Relaxed surfaces of LaZn2Ga2 (I4/mmm)

Miller indices refer to the conventional cell with roughly a = 4.3 Å, c = 10.8 Å. A slab's termination, or an adsorbate's site, needn't be the most stable one. Unless it was free, the lattice is the bulk crystal's, which may come from another functional.

A (001) slab with La beyond the crystal's formula (4 Ga, 3 La and 4 Zn atoms), relaxed in r2SCAN:
11
Lattice="4.2929 0 0 0 4.2929 0 0 0 26.204" pbc="T T F"
La 0 0 8.207
Ga 2.146 2.146 8.94
Zn 2.146 0 10.501
Zn 0 2.146 10.501
Ga 0 0 11.855
La 2.146 2.146 13.102
Ga 0 0 14.349
Zn 2.146 0 15.703
Zn 0 2.146 15.703
Ga 2.146 2.146 17.264
La 0 0 17.997

A (001) slab with Ga2La2 beyond the crystal's formula (10 Ga, 6 La and 8 Zn atoms), relaxed in r2SCAN:
24
Lattice="4.2929 0 0 0 8.5857 0 0 0 28.7098" pbc="T T F"
Ga 0 0 7.912
La 2.146 2.097 9.207
La 2.146 6.489 9.207
Ga 0 4.293 10.111
Ga 0 0 10.408
Zn 0 2.231 11.733
Zn 2.146 4.293 11.675
Zn 0 6.355 11.733
Zn 2.146 0 11.786
Ga 2.146 2.163 13.098
Ga 2.146 6.423 13.098
La 0 0 14.355
La 0 4.293 14.355
Ga 2.146 2.163 15.612
Ga 2.146 6.423 15.612
Zn 2.146 0 16.924
Zn 0 2.231 16.977
Zn 2.146 4.293 17.035
Zn 0 6.355 16.977
Ga 0 0 18.302
Ga 0 4.293 18.599
La 2.146 2.097 19.503
La 2.146 6.489 19.503
Ga 0 0 20.798

A (001) slab (12 Ga, 6 La and 12 Zn atoms), relaxed in r2SCAN:
30
Lattice="4.2929 0 0 0 8.5857 0 0 0 31.486" pbc="T T F"
La 0 0.012 8.221
Ga 2.146 2.163 8.966
Ga 2.146 6.457 9.03
Zn 0 2.311 10.406
Zn 0 6.275 10.405
Zn 2.146 0.043 10.532
Zn 2.146 4.282 10.472
Ga 0 8.584 11.774
Ga 0 4.291 11.931
La 2.146 2.157 13.088
La 2.146 6.434 13.054
Ga 0 8.564 14.305
Ga 0 4.306 14.401
Zn 0 2.117 15.715
Zn 2.146 8.566 15.714
Zn 2.146 4.323 15.771
Zn 0 6.459 15.772
Ga 2.146 2.133 17.085
Ga 2.146 6.461 17.181
La 0 0.005 18.432
La 0 4.282 18.398
Ga 2.146 2.148 19.555
Ga 2.146 6.441 19.712
Zn 0 2.158 21.014
Zn 0 6.396 20.954
Zn 2.146 0.165 21.081
Zn 2.146 4.129 21.08
Ga 0 4.277 22.52
Ga 0 8.568 22.456
La 2.146 6.428 23.265

A (001) slab with Zn4 beyond the crystal's formula (4 Ga, 2 La and 8 Zn atoms), relaxed in r2SCAN:
14
Lattice="4.2929 0 0 0 4.2929 0 0 0 28.9802" pbc="T T F"
Zn 0 0 7.911
Zn 2.146 0 9.181
Zn 0 2.146 9.181
Ga 2.146 2.146 10.564
La 0 0 11.901
Ga 2.146 2.146 13.099
Zn 2.146 0 14.49
Zn 0 2.146 14.49
Ga 0 0 15.881
La 2.146 2.146 17.079
Ga 0 0 18.417
Zn 2.146 0 19.799
Zn 0 2.146 19.799
Zn 2.146 2.146 21.069

A (001) slab with Ga4Zn2 beyond the crystal's formula (6 Ga, 1 La and 4 Zn atoms), relaxed in r2SCAN:
11
Lattice="4.2929 0 0 0 4.2929 0 0 0 26.204" pbc="T T F"
Ga 0 0 8.316
Ga 2.146 2.146 8.841
Zn 2.146 0 10.476
Zn 0 2.146 10.476
Ga 0 0 11.836
La 2.146 2.146 13.102
Ga 0 0 14.368
Zn 2.146 0 15.728
Zn 0 2.146 15.728
Ga 2.146 2.146 17.363
Ga 0 0 17.888
